Relaxed structures from a DFT study of CCOH adsorbed on Ir(211)

They can include metastable forms and reference structures, such as a clean host or a free molecule. Learned potentials proposed many of the starting structures, and made any amorphous part.

A slab (C2HIr72O), relaxed in rev-vdW-DF2 with the first 36 atoms held:
76
Lattice="10.5678 0 0 -2.1136 10.3543 0 0 0 25" pbc="T T F"
Ir 9.511 0.863 6
Ir 7.397 2.589 6
Ir 5.284 4.314 6
Ir 3.17 6.04 6
Ir 1.057 7.766 6
Ir -1.057 9.492 6
Ir 3.523 0 6.788
Ir 1.409 1.726 6.788
Ir -0.705 3.451 6.788
Ir 7.75 5.177 6.788
Ir 5.636 6.903 6.788
Ir 3.523 8.629 6.788
Ir 5.988 0.863 7.575
Ir 3.875 2.589 7.575
Ir 1.761 4.314 7.575
Ir -0.352 6.04 7.575
Ir 8.102 7.766 7.575
Ir 5.988 9.492 7.575
Ir 0 0 8.363
Ir 8.454 1.726 8.363
Ir 6.341 3.451 8.363
Ir 4.227 5.177 8.363
Ir 2.114 6.903 8.363
Ir 0 8.629 8.363
Ir 2.466 0.863 9.151
Ir 0.352 2.589 9.151
Ir 8.806 4.314 9.151
Ir 6.693 6.04 9.151
Ir 4.579 7.766 9.151
Ir 2.466 9.492 9.151
Ir 7.045 0 9.938
Ir 4.932 1.726 9.938
Ir 2.818 3.451 9.938
Ir 0.705 5.177 9.938
Ir -1.409 6.903 9.938
Ir 7.045 8.629 9.938
Ir 9.504 0.854 10.707
Ir 7.388 2.565 10.717
Ir 5.279 4.287 10.691
Ir 3.161 6.028 10.7
Ir 1.032 7.755 10.691
Ir -1.078 9.477 10.717
Ir 1.391 1.703 11.461
Ir 9.845 3.429 11.461
Ir 7.734 5.149 11.456
Ir 5.612 6.88 11.473
Ir 3.505 8.6 11.473
Ir 1.384 10.333 11.456
Ir 1.758 4.311 12.237
Ir 5.997 0.866 12.26
Ir 3.876 2.604 12.261
Ir -0.338 6.044 12.261
Ir 8.103 7.774 12.26
Ir 5.993 9.496 12.254
Ir 6.34 3.45 13.124
Ir 4.265 5.148 13.137
Ir 2.077 6.934 13.137
Ir -0.001 8.627 13.125
Ir 8.454 1.724 13.15
Ir 8.453 10.353 13.15
Ir 2.453 0.837 13.78
Ir 0.336 2.569 13.786
Ir 8.784 4.296 13.78
Ir 6.737 6.02 13.793
Ir 2.437 9.53 13.793
Ir 4.551 7.731 13.943
Ir 4.868 1.672 14.504
Ir 2.762 3.416 14.541
Ir 0.681 5.115 14.541
Ir 9.119 6.83 14.505
Ir 6.986 8.544 14.501
Ir 4.86 10.28 14.501
C 3.33 6.235 14.596
C 2.597 5.339 15.491
O 2.745 5.52 16.828
H 2.203 4.856 17.296

A slab (C2HIr72O), relaxed in rev-vdW-DF2 with the first 36 atoms held:
76
Lattice="10.5678 0 0 -2.1136 10.3543 0 0 0 25" pbc="T T F"
Ir 9.511 0.863 6
Ir 7.397 2.589 6
Ir 5.284 4.314 6
Ir 3.17 6.04 6
Ir 1.057 7.766 6
Ir -1.057 9.492 6
Ir 3.523 0 6.788
Ir 1.409 1.726 6.788
Ir -0.705 3.451 6.788
Ir 7.75 5.177 6.788
Ir 5.636 6.903 6.788
Ir 3.523 8.629 6.788
Ir 5.988 0.863 7.575
Ir 3.875 2.589 7.575
Ir 1.761 4.314 7.575
Ir -0.352 6.04 7.575
Ir 8.102 7.766 7.575
Ir 5.988 9.492 7.575
Ir 0 0 8.363
Ir 8.454 1.726 8.363
Ir 6.341 3.451 8.363
Ir 4.227 5.177 8.363
Ir 2.114 6.903 8.363
Ir 0 8.629 8.363
Ir 2.466 0.863 9.151
Ir 0.352 2.589 9.151
Ir 8.806 4.314 9.151
Ir 6.693 6.04 9.151
Ir 4.579 7.766 9.151
Ir 2.466 9.492 9.151
Ir 7.045 0 9.938
Ir 4.932 1.726 9.938
Ir 2.818 3.451 9.938
Ir 0.705 5.177 9.938
Ir -1.409 6.903 9.938
Ir 7.045 8.629 9.938
Ir 9.495 0.844 10.715
Ir 7.382 2.571 10.719
Ir 5.267 4.295 10.719
Ir 3.155 6.018 10.714
Ir 1.04 7.745 10.725
Ir -1.079 9.475 10.716
Ir 1.386 1.707 11.456
Ir 9.846 3.435 11.461
Ir 7.733 5.155 11.463
Ir 5.618 6.879 11.457
Ir 3.502 8.604 11.457
Ir 1.383 10.328 11.461
Ir 5.989 0.876 12.256
Ir 3.874 2.605 12.263
Ir 1.748 4.331 12.273
Ir -0.348 6.045 12.27
Ir 8.118 7.764 12.28
Ir 5.998 9.497 12.258
Ir 0.001 0.007 13.141
Ir 8.456 1.731 13.148
Ir 4.229 5.184 13.136
Ir 2.115 6.902 13.13
Ir -0.011 8.632 13.119
Ir 6.339 3.463 13.151
Ir 2.461 0.856 13.78
Ir 0.337 2.568 13.771
Ir 8.777 4.279 13.772
Ir 6.684 6.046 13.778
Ir 4.557 7.762 13.777
Ir 2.457 9.489 13.778
Ir 4.869 1.661 14.504
Ir 2.755 3.377 14.5
Ir 6.946 8.587 14.504
Ir 4.871 10.288 14.498
Ir 0.749 5.093 14.606
Ir 9.054 6.934 14.628
C -0.079 6.054 15.984
C -1.005 6.906 16.5
H 8.525 8.01 17.607
O -1.283 7.397 17.69

A slab (C2HIr72O), relaxed in rev-vdW-DF2 with the first 36 atoms held:
76
Lattice="10.5678 0 0 -2.1136 10.3543 0 0 0 25" pbc="T T F"
Ir 9.511 0.863 6
Ir 7.397 2.589 6
Ir 5.284 4.314 6
Ir 3.17 6.04 6
Ir 1.057 7.766 6
Ir -1.057 9.492 6
Ir 3.523 0 6.788
Ir 1.409 1.726 6.788
Ir -0.705 3.451 6.788
Ir 7.75 5.177 6.788
Ir 5.636 6.903 6.788
Ir 3.523 8.629 6.788
Ir 5.988 0.863 7.575
Ir 3.875 2.589 7.575
Ir 1.761 4.314 7.575
Ir -0.352 6.04 7.575
Ir 8.102 7.766 7.575
Ir 5.988 9.492 7.575
Ir 0 0 8.363
Ir 8.454 1.726 8.363
Ir 6.341 3.451 8.363
Ir 4.227 5.177 8.363
Ir 2.114 6.903 8.363
Ir 0 8.629 8.363
Ir 2.466 0.863 9.151
Ir 0.352 2.589 9.151
Ir 8.806 4.314 9.151
Ir 6.693 6.04 9.151
Ir 4.579 7.766 9.151
Ir 2.466 9.492 9.151
Ir 7.045 0 9.938
Ir 4.932 1.726 9.938
Ir 2.818 3.451 9.938
Ir 0.705 5.177 9.938
Ir -1.409 6.903 9.938
Ir 7.045 8.629 9.938
Ir 9.504 0.856 10.707
Ir 7.386 2.566 10.716
Ir 5.276 4.293 10.703
Ir 3.161 6.028 10.698
Ir 1.039 7.752 10.713
Ir -1.078 9.477 10.717
Ir 1.387 1.699 11.461
Ir 9.84 3.426 11.463
Ir 7.734 5.151 11.459
Ir 5.607 6.878 11.474
Ir 3.505 8.597 11.475
Ir 1.386 10.335 11.456
Ir 1.748 4.299 12.212
Ir 5.997 0.868 12.257
Ir 3.874 2.592 12.254
Ir -0.349 6.042 12.257
Ir 8.103 7.776 12.257
Ir 5.981 9.484 12.256
Ir 10.564 0 13.15
Ir 8.454 1.726 13.147
Ir 6.335 3.455 13.129
Ir 4.234 5.169 13.118
Ir 2.097 6.918 13.143
Ir 0 8.627 13.13
Ir 2.453 0.855 13.783
Ir 0.343 2.573 13.791
Ir 8.793 4.302 13.781
Ir 6.719 6.023 13.789
Ir 2.437 9.531 13.787
Ir 4.57 7.738 13.97
Ir 4.872 1.674 14.502
Ir 2.779 3.426 14.521
Ir 0.676 5.12 14.517
Ir 9.112 6.831 14.502
Ir 7.009 8.554 14.508
Ir 4.864 10.309 14.507
C 2.829 5.578 14.706
C 3.479 6.72 15.309
O 3.257 7.036 16.575
H 3.725 7.876 16.77

A slab (C2HIr72O), relaxed in rev-vdW-DF2 with the first 36 atoms held:
76
Lattice="10.5678 0 0 -2.1136 10.3543 0 0 0 25" pbc="T T F"
Ir 9.511 0.863 6
Ir 7.397 2.589 6
Ir 5.284 4.314 6
Ir 3.17 6.04 6
Ir 1.057 7.766 6
Ir -1.057 9.492 6
Ir 3.523 0 6.788
Ir 1.409 1.726 6.788
Ir -0.705 3.451 6.788
Ir 7.75 5.177 6.788
Ir 5.636 6.903 6.788
Ir 3.523 8.629 6.788
Ir 5.988 0.863 7.575
Ir 3.875 2.589 7.575
Ir 1.761 4.314 7.575
Ir -0.352 6.04 7.575
Ir 8.102 7.766 7.575
Ir 5.988 9.492 7.575
Ir 0 0 8.363
Ir 8.454 1.726 8.363
Ir 6.341 3.451 8.363
Ir 4.227 5.177 8.363
Ir 2.114 6.903 8.363
Ir 0 8.629 8.363
Ir 2.466 0.863 9.151
Ir 0.352 2.589 9.151
Ir 8.806 4.314 9.151
Ir 6.693 6.04 9.151
Ir 4.579 7.766 9.151
Ir 2.466 9.492 9.151
Ir 7.045 0 9.938
Ir 4.932 1.726 9.938
Ir 2.818 3.451 9.938
Ir 0.705 5.177 9.938
Ir -1.409 6.903 9.938
Ir 7.045 8.629 9.938
Ir 9.501 0.839 10.717
Ir 7.392 2.562 10.691
Ir 5.274 4.303 10.701
Ir 3.145 6.029 10.691
Ir 1.036 7.751 10.717
Ir -1.064 9.483 10.707
Ir 1.391 1.703 11.461
Ir 9.848 3.423 11.456
Ir 7.726 5.154 11.473
Ir 5.619 6.875 11.473
Ir 3.498 8.608 11.456
Ir 1.39 10.332 11.461
Ir 3.872 2.585 12.237
Ir 5.99 0.878 12.262
Ir 1.776 4.319 12.261
Ir -0.351 6.049 12.26
Ir 8.106 7.771 12.254
Ir 5.996 9.494 12.26
Ir 8.453 1.724 13.124
Ir 6.379 3.422 13.137
Ir 4.191 5.209 13.137
Ir 2.112 6.902 13.124
Ir -0.001 8.628 13.15
Ir 8.453 10.353 13.15
Ir 2.45 0.843 13.786
Ir 0.329 2.571 13.78
Ir 8.85 4.294 13.793
Ir 4.551 7.805 13.793
Ir 2.453 9.466 13.78
Ir 6.665 6.006 13.943
Ir 4.875 1.69 14.541
Ir 2.794 3.389 14.54
Ir 0.664 5.104 14.504
Ir 9.1 6.818 14.501
Ir 6.973 8.554 14.501
Ir 4.868 10.301 14.505
C 5.443 4.51 14.596
C 4.71 3.614 15.491
O 4.856 3.796 16.828
H 4.313 3.131 17.295

A slab (C2HIr72O), relaxed in rev-vdW-DF2 with the first 36 atoms held:
76
Lattice="10.5678 0 0 -2.1136 10.3543 0 0 0 25" pbc="T T F"
Ir 9.511 0.863 6
Ir 7.397 2.589 6
Ir 5.284 4.314 6
Ir 3.17 6.04 6
Ir 1.057 7.766 6
Ir -1.057 9.492 6
Ir 3.523 0 6.788
Ir 1.409 1.726 6.788
Ir -0.705 3.451 6.788
Ir 7.75 5.177 6.788
Ir 5.636 6.903 6.788
Ir 3.523 8.629 6.788
Ir 5.988 0.863 7.575
Ir 3.875 2.589 7.575
Ir 1.761 4.314 7.575
Ir -0.352 6.04 7.575
Ir 8.102 7.766 7.575
Ir 5.988 9.492 7.575
Ir 0 0 8.363
Ir 8.454 1.726 8.363
Ir 6.341 3.451 8.363
Ir 4.227 5.177 8.363
Ir 2.114 6.903 8.363
Ir 0 8.629 8.363
Ir 2.466 0.863 9.151
Ir 0.352 2.589 9.151
Ir 8.806 4.314 9.151
Ir 6.693 6.04 9.151
Ir 4.579 7.766 9.151
Ir 2.466 9.492 9.151
Ir 7.045 0 9.938
Ir 4.932 1.726 9.938
Ir 2.818 3.451 9.938
Ir 0.705 5.177 9.938
Ir -1.409 6.903 9.938
Ir 7.045 8.629 9.938
Ir 9.493 0.845 10.717
Ir 7.379 2.567 10.716
Ir 5.271 4.298 10.713
Ir 3.149 6.023 10.723
Ir 1.046 7.743 10.711
Ir -1.075 9.477 10.709
Ir 1.385 1.708 11.45
Ir 5.616 6.875 11.446
Ir 9.842 3.427 11.461
Ir 7.738 5.156 11.458
Ir 3.488 8.58 11.479
Ir 1.39 10.322 11.452
Ir 3.883 2.599 12.248
Ir -0.348 6.046 12.249
Ir 5.998 0.868 12.252
Ir 1.759 4.325 12.271
Ir 8.122 7.759 12.271
Ir 5.997 9.498 12.259
Ir 8.458 1.736 13.149
Ir 4.213 5.182 13.127
Ir 0.007 8.662 13.08
Ir 8.454 10.335 13.129
Ir 6.334 3.466 13.16
Ir 2.141 6.947 13.366
Ir 2.457 0.86 13.776
Ir 0.339 2.528 13.771
Ir 8.765 4.282 13.764
Ir 6.67 6.017 13.764
Ir 4.633 7.757 13.787
Ir 2.467 9.552 13.782
Ir 4.88 1.686 14.498
Ir 2.763 3.358 14.496
Ir 7.009 8.556 14.507
Ir 4.896 10.298 14.502
Ir 0.67 5.011 14.56
Ir 9.107 6.915 14.583
C 1.621 6.883 15.331
C 0.219 6.833 15.429
H 3.357 6.957 16.08
O 2.425 7.038 16.388
